Relaxed structures from a DFT study of the gas-phase ligand exchange Al(CH3)2Cl + Al(CH3)2Cl → Al(CH3)Cl2 + Al(CH3)3

They can include metastable forms and fragments. Learned potentials proposed many of the starting structures.

The reactants' complex (2 Al, 4 C, 2 Cl and 12 H atoms, singlet), relaxed in ωB97X-D3(BJ):
20
pbc="F F F"
Al 1.561 -0.32 -0.15
C 3.01 0.457 0.879
H 3.572 -0.318 1.428
H 2.638 1.184 1.618
H 3.73 0.982 0.228
C 1.67 -1.64 -1.568
H 0.673 -1.89 -1.965
H 2.129 -2.577 -1.211
H 2.281 -1.277 -2.412
Cl -0.068 -1.022 1.319
Al -1.518 0.43 0.274
C -2.574 -0.603 -0.984
H -1.939 -1.251 -1.61
H -3.147 0.053 -1.662
H -3.3 -1.251 -0.464
C -2.135 1.713 1.59
H -1.296 2.143 2.162
H -2.826 1.247 2.314
H -2.677 2.548 1.114
Cl 0.215 1.391 -0.899
